Relaxed structures from a DFT study of B on Si's site next to P on Si's site in SiO2 (P3221)

They can include metastable forms, forms that only their symmetry keeps from distorting, and reference structures, such as a clean host or a free molecule. Many lattices were held, and may come from another functional. Learned potentials proposed many of the starting structures, and made any amorphous part.

A supercell with the defect (1 B, 48 O, 1 P and 22 Si atoms, charge +1, net moment 1 μB), relaxed in r2SCAN:
72
Lattice="0 -8.5203 -5.416 0 8.5203 -5.416 9.8384 0 -5.416" pbc="T T T"
O 8.149 0.719 -13.826
O 8.675 3.127 -13.435
O 6.339 -1.129 -13.33
Si 9.649 4.264 -12.7
Si 9.658 -4.219 -12.647
Si 7.204 0.027 -12.643
O 8.746 -3.062 -11.991
O 6.252 1.164 -12.043
O 8.701 5.378 -12.033
O 3.308 -0.691 -11.558
O 8.201 -0.541 -11.518
O 5.694 3.659 -11.495
Si 6.168 2.263 -10.851
Si 3.831 -2.005 -10.788
Si 8.713 -1.924 -10.845
Si 8.692 6.471 -10.829
O 7.57 -6.074 -10.172
O 7.627 2.461 -10.2
O 5.264 -1.654 -10.141
O 2.608 2.504 -10.04
O 0.101 1.761 -9.718
O 5.128 1.755 -9.729
O 7.713 5.952 -9.656
O 2.805 -2.47 -9.634
O 7.732 -2.356 -9.634
P 8.551 -6.49 -9.105
Si 1.328 -2.278 -9.026
Si 6.267 -2.162 -8.983
Si 3.718 1.979 -8.983
Si 8.64 2.052 -9.012
Si 6.257 6.198 -9.009
O 0.814 -3.658 -8.372
O 5.774 -3.573 -8.378
O 3.238 0.584 -8.343
O 8.117 0.719 -8.259
O 5.783 4.834 -8.285
O 3.904 -5.361 -7.977
O 1.345 -1.157 -7.863
O 8.683 3.214 -7.9
O 6.285 -1.074 -7.782
O 3.876 3.081 -7.815
Si 4.801 -4.224 -7.266
Si 2.297 -0.045 -7.186
Si 7.224 0.042 -7.105
Si 4.867 4.153 -7.143
O 3.818 -3.125 -6.616
O 1.325 1.078 -6.557
O 1.405 -7.425 -6.519
O 6.267 1.169 -6.386
O 3.99 5.275 -6.401
O 0.709 -4.903 -6.06
O 0.696 3.563 -6.145
O 3.237 -0.651 -6.018
O 8.169 -0.624 -5.98
O 5.837 3.435 -6.036
Si 1.242 -6.267 -5.417
Si 3.769 -2.049 -5.41
Si 1.259 2.225 -5.427
B 6.179 2.203 -5.375
O 5.234 -1.867 -4.757
O 0.352 -1.708 -4.824
O 2.734 2.493 -4.827
O 0.333 6.687 -4.81
O 5.268 1.802 -4.347
O 2.773 -2.561 -4.244
O 0.262 1.785 -4.229
Si 3.785 2.018 -3.696
Si 1.311 -2.251 -3.643
O 0.727 -3.632 -3.026
O 3.267 0.663 -2.984
O 1.39 -1.132 -2.481
Si 2.348 -0.01 -1.829

A supercell with the defect (1 B, 48 O, 1 P and 22 Si atoms, charge +1, net moment 1 μB), relaxed in HSE06:
72
Lattice="0 -8.5203 -5.416 0 8.5203 -5.416 9.8384 0 -5.416" pbc="T T T"
O 8.182 0.722 -13.783
O 8.693 3.14 -13.433
O 6.35 -1.118 -13.344
Si 9.658 -4.223 -12.653
Si 9.663 4.274 -12.695
Si 7.209 0.021 -12.633
O 8.737 -3.093 -11.97
O 6.259 1.157 -12.039
O 8.716 5.388 -12.035
O 3.323 -0.766 -11.618
O 8.185 -0.571 -11.51
O 5.695 3.657 -11.518
Si 6.163 2.268 -10.867
Si 3.845 -2.028 -10.779
Si 8.693 -1.949 -10.835
Si 8.693 6.486 -10.84
O 7.614 2.47 -10.207
O 7.543 -6.098 -10.12
O 5.244 -1.614 -10.107
O 2.587 2.511 -10.028
O 5.114 1.767 -9.754
O 2.786 -2.474 -9.655
O 0.087 1.763 -9.726
O 7.698 5.972 -9.684
O 7.7 -2.379 -9.638
P 8.558 -6.493 -9.077
Si 1.322 -2.26 -9.029
Si 6.249 -2.153 -8.969
Si 3.713 1.982 -9.001
Si 8.637 2.061 -9.033
Si 6.253 6.221 -9.027
O 0.809 -3.626 -8.356
O 5.731 -3.556 -8.379
O 3.255 0.595 -8.341
O 8.119 0.735 -8.276
O 5.787 4.856 -8.302
O 3.854 -5.349 -7.942
O 1.356 -1.128 -7.884
O 8.689 3.227 -7.931
O 6.302 -1.063 -7.777
O 3.882 3.091 -7.84
Si 4.773 -4.223 -7.263
Si 2.307 -0.03 -7.193
Si 4.89 4.138 -7.185
Si 7.246 0.055 -7.123
O 3.812 -3.122 -6.593
O 1.348 1.099 -6.564
O 1.425 -7.467 -6.478
O 6.271 1.153 -6.355
O 4.094 5.2 -6.307
O 5.92 3.309 -6.16
O 0.707 -4.937 -6.088
O 0.708 3.572 -6.146
O 3.233 -0.647 -6.028
O 8.185 -0.608 -5.998
Si 1.238 -6.283 -5.419
Si 3.76 -2.036 -5.407
Si 1.268 2.235 -5.426
B 6.184 2.137 -5.294
O 5.218 -1.841 -4.753
O 0.326 -1.724 -4.816
O 2.726 2.506 -4.805
O 0.321 6.701 -4.804
O 0.25 1.788 -4.255
O 5.244 1.835 -4.317
O 2.762 -2.54 -4.242
Si 3.783 2.039 -3.674
Si 1.301 -2.241 -3.644
O 0.74 -3.623 -3.016
O 3.259 0.679 -2.973
O 1.371 -1.114 -2.498
Si 2.355 -0.024 -1.837

A supercell with the defect (1 B, 48 O, 1 P and 22 Si atoms, charge +1, net moment 1 μB), relaxed in PBEsol:
72
Lattice="0 -8.5203 -5.416 0 8.5203 -5.416 9.8384 0 -5.416" pbc="T T T"
O 8.143 0.698 -13.842
O 8.652 3.12 -13.421
O 6.322 -1.143 -13.31
Si 9.639 4.265 -12.702
Si 9.65 -4.218 -12.648
Si 7.195 0.028 -12.64
O 6.234 1.179 -12.057
O 8.683 5.394 -12.05
O 8.731 -3.046 -12.01
O 3.306 -0.659 -11.535
O 8.2 -0.518 -11.5
O 5.688 3.681 -11.469
Si 3.834 -1.994 -10.788
Si 8.72 -1.915 -10.845
Si 6.173 2.269 -10.846
Si 8.698 6.481 -10.83
O 7.578 -6.067 -10.196
O 5.285 -1.647 -10.156
O 7.651 2.472 -10.217
O 2.63 2.513 -10.058
O 5.152 1.742 -9.705
O 0.116 1.757 -9.705
O 2.825 -2.479 -9.617
O 7.754 -2.362 -9.616
O 7.735 5.944 -9.639
P 8.547 -6.494 -9.11
Si 1.331 -2.286 -9.027
Si 6.275 -2.168 -8.98
Si 3.723 1.971 -8.979
Si 8.644 2.041 -9.01
Si 6.263 6.188 -9.006
O 0.807 -3.683 -8.396
O 5.781 -3.595 -8.39
O 3.231 0.56 -8.362
O 8.112 0.69 -8.283
O 5.784 4.809 -8.296
O 3.899 -5.377 -7.964
O 8.665 3.195 -7.875
O 1.327 -1.176 -7.843
O 6.266 -1.09 -7.76
O 3.856 3.069 -7.794
Si 4.798 -4.225 -7.264
Si 2.289 -0.048 -7.185
Si 7.21 0.048 -7.1
Si 4.859 4.15 -7.133
O 3.802 -3.112 -6.637
O 1.308 1.088 -6.572
O 1.384 -7.409 -6.543
O 6.256 1.189 -6.407
O 3.966 5.299 -6.43
O 0.688 3.582 -6.128
O 0.711 -4.875 -6.042
O 3.237 -0.631 -6
O 8.17 -0.602 -5.964
O 5.823 3.466 -6
Si 1.245 -6.257 -5.419
Si 3.773 -2.045 -5.411
Si 1.261 2.232 -5.426
B 6.183 2.212 -5.386
O 5.253 -1.865 -4.771
O 0.373 -1.695 -4.839
O 2.751 2.508 -4.845
O 0.354 6.699 -4.829
O 5.286 1.788 -4.34
O 2.791 -2.576 -4.23
O 0.284 1.776 -4.208
Si 3.793 2.009 -3.704
Si 1.316 -2.259 -3.644
O 0.723 -3.654 -3.047
O 3.262 0.642 -3.006
O 1.378 -1.15 -2.459
Si 2.34 -0.007 -1.83

A supercell with the defect (1 B, 48 O, 1 P and 22 Si atoms, charge +1, net moment 1 μB), relaxed in RPBE:
72
Lattice="0 -8.5203 -5.416 0 8.5203 -5.416 9.8384 0 -5.416" pbc="T T T"
O 8.147 0.674 -13.859
O 8.642 3.105 -13.396
O 6.3 -1.147 -13.292
Si 9.636 4.265 -12.691
Si 9.646 -4.221 -12.646
Si 7.191 0.027 -12.637
O 6.232 1.194 -12.065
O 8.668 5.404 -12.058
O 8.712 -3.048 -12.016
O 3.298 -0.63 -11.513
O 8.199 -0.509 -11.486
O 5.687 3.699 -11.447
Si 3.828 -1.986 -10.793
Si 8.717 -1.919 -10.839
Si 6.19 2.28 -10.84
Si 8.697 6.493 -10.832
O 7.606 -6.056 -10.215
O 5.295 -1.653 -10.176
O 7.682 2.491 -10.232
O 2.67 2.515 -10.094
O 5.19 1.734 -9.679
O 0.149 1.756 -9.685
O 2.832 -2.487 -9.608
O 7.76 -2.382 -9.602
O 7.745 5.951 -9.626
P 8.56 -6.5 -9.109
Si 1.328 -2.286 -9.03
Si 6.268 -2.183 -8.982
Si 3.737 1.963 -8.985
Si 8.656 2.029 -9.01
Si 6.26 6.192 -9.006
O 0.797 -3.694 -8.412
O 5.765 -3.618 -8.402
O 3.232 0.544 -8.382
O 8.102 0.664 -8.312
O 5.777 4.798 -8.313
O 3.88 -5.403 -7.931
O 8.665 3.168 -7.852
O 1.308 -1.176 -7.838
O 6.241 -1.103 -7.754
O 3.838 3.06 -7.787
Si 4.784 -4.231 -7.254
Si 2.281 -0.043 -7.192
Si 7.197 0.045 -7.112
Si 4.841 4.158 -7.139
O 1.364 -7.391 -6.569
O 3.781 -3.11 -6.639
O 1.302 1.111 -6.593
O 3.93 5.317 -6.46
O 6.238 1.203 -6.429
O 0.69 3.609 -6.097
O 0.726 -4.848 -6.029
O 3.232 -0.615 -5.995
O 8.164 -0.583 -5.962
O 5.815 3.495 -5.986
Si 1.261 -6.246 -5.426
Si 3.772 -2.035 -5.409
Si 1.271 2.24 -5.423
B 6.183 2.225 -5.39
O 2.77 2.52 -4.85
O 5.264 -1.844 -4.785
O 0.381 -1.7 -4.841
O 0.364 6.717 -4.845
O 5.304 1.782 -4.325
O 2.807 -2.577 -4.211
O 0.307 1.756 -4.195
Si 3.795 1.999 -3.697
Si 1.318 -2.269 -3.635
O 0.732 -3.678 -3.047
O 3.262 0.613 -3.025
O 1.359 -1.163 -2.439
Si 2.329 -0.006 -1.831
